Relaxed surfaces of MnFe4SiB2 (I4/mcm)

Miller indices refer to the conventional cell with roughly a = 5.5 Å, c = 10.3 Å. A slab's termination, or an adsorbate's site, needn't be the most stable one. Unless it was free, the lattice is the bulk crystal's, which may come from another functional.

A (102) slab (16 B, 32 Fe, 8 Mn and 8 Si atoms, net moment 70.3 μB), relaxed in RPBE:
64
Lattice="5.5695 0 0 0 15.2319 0 0 0 20.8835" pbc="T T F"
B 4.866 2.503 7.237
B 0.704 10.119 7.237
Fe 4.574 0.46 7.427
Fe 3.958 4.333 7.448
Si 0.138 5.911 7.423
Fe 0.996 8.076 7.427
Fe 1.612 11.949 7.448
Si 5.431 13.527 7.423
Mn 2.725 2.084 7.455
Mn 2.844 9.7 7.455
B 0.634 1.574 7.889
Fe 3.862 7.375 7.893
B 4.936 9.19 7.889
Fe 1.708 14.991 7.893
Fe 0.738 3.714 8.169
Fe 4.831 11.33 8.169
B 3.369 0.477 9.017
B 2.2 8.093 9.017
Fe 1.846 5.985 9.093
Fe 3.723 13.601 9.093
Fe 4.594 2.287 9.376
Si 2.761 3.828 9.403
Fe 0.975 9.903 9.376
Si 2.808 11.444 9.403
Mn 5.54 -0.001 9.54
Mn 0.029 7.615 9.54
Fe 4.688 5.28 9.69
Fe 0.882 12.896 9.69
Fe 1.812 1.681 9.874
B 3.495 7.134 9.943
Fe 3.758 9.297 9.874
B 2.074 14.75 9.943
B 0.711 6.062 10.94
B 4.859 13.678 10.94
Fe 0.973 3.898 11.01
Fe 4.596 11.514 11.01
Fe 3.666 0.299 11.194
Fe 1.903 7.915 11.194
Mn 2.814 5.58 11.343
Mn 2.755 13.196 11.343
Si 0.024 1.751 11.481
Fe 3.76 3.293 11.508
Si 5.546 9.367 11.481
Fe 1.809 10.909 11.508
Fe 4.631 7.21 11.79
Fe 0.939 14.826 11.79
B 4.985 5.102 11.866
B 0.585 12.718 11.866
Fe 2.047 1.865 12.714
Fe 3.523 9.481 12.714
B 2.151 4.005 12.994
Fe 1.077 5.82 12.991
B 3.418 11.621 12.994
Fe 4.492 13.436 12.991
Fe 4.397 1.246 13.435
Mn 0.06 3.495 13.429
Fe 1.173 8.862 13.435
Mn 5.51 11.111 13.429
Fe 3.78 5.12 13.456
Si 2.923 7.284 13.46
Fe 1.789 12.735 13.456
Si 2.647 14.9 13.46
B 3.488 3.077 13.647
B 2.081 10.693 13.647

A (102) slab with O added as an adsorbate (16 B, 32 Fe, 8 Mn, 1 O and 8 Si atoms, net moment 69.9 μB), relaxed in RPBE with the first 32 atoms held:
65
Lattice="5.5695 0 0 0 15.2319 0 0 0 20.8835" pbc="T T F"
B 4.866 2.503 5.987
B 0.704 10.119 5.987
Fe 4.574 0.46 6.177
Mn 2.725 2.084 6.205
Fe 3.958 4.333 6.198
Si 0.138 5.911 6.173
Fe 0.996 8.076 6.177
Mn 2.844 9.7 6.205
Fe 1.612 11.949 6.198
Si 5.431 13.527 6.173
B 0.634 1.574 6.639
Fe 3.862 7.375 6.643
B 4.936 9.19 6.639
Fe 1.708 14.991 6.643
Fe 0.738 3.714 6.919
Fe 4.831 11.33 6.919
B 3.369 0.477 7.767
Fe 1.846 5.985 7.843
B 2.2 8.093 7.767
Fe 3.723 13.601 7.843
Fe 4.594 2.287 8.126
Fe 0.975 9.903 8.126
Si 2.761 3.828 8.153
Si 2.808 11.444 8.153
Mn 5.54 -0.001 8.29
Mn 0.029 7.615 8.29
Fe 4.688 5.28 8.44
Fe 0.882 12.896 8.44
Fe 1.812 1.681 8.624
Fe 3.758 9.297 8.624
B 3.495 7.134 8.693
B 2.074 14.75 8.693
B 0.711 6.056 9.683
B 4.853 13.682 9.688
Fe 0.973 3.899 9.757
Fe 4.589 11.526 9.781
Fe 3.662 0.299 9.942
Fe 1.897 7.904 9.946
Mn 2.819 5.576 10.089
Mn 2.75 13.192 10.087
Si 0.022 1.752 10.228
Si 5.547 9.375 10.212
Fe 3.762 3.295 10.256
Fe 1.809 10.901 10.302
Fe 4.644 7.21 10.541
Fe 0.934 14.83 10.531
B 4.986 5.103 10.616
B 0.571 12.722 10.619
Fe 3.506 9.472 11.421
Fe 2.042 1.875 11.458
B 2.15 4.007 11.744
Fe 1.078 5.826 11.727
Fe 4.483 13.457 11.747
B 3.41 11.628 11.756
Fe 4.398 1.249 12.182
Mn 0.06 3.499 12.174
Fe 3.779 5.113 12.208
Si 2.936 7.268 12.188
Fe 1.099 8.722 12.168
Mn 5.477 11.104 12.155
Fe 1.805 12.796 12.174
Si 2.635 14.928 12.217
B 3.488 3.076 12.394
B 2.151 10.686 12.523
O 1.192 10.328 13.467
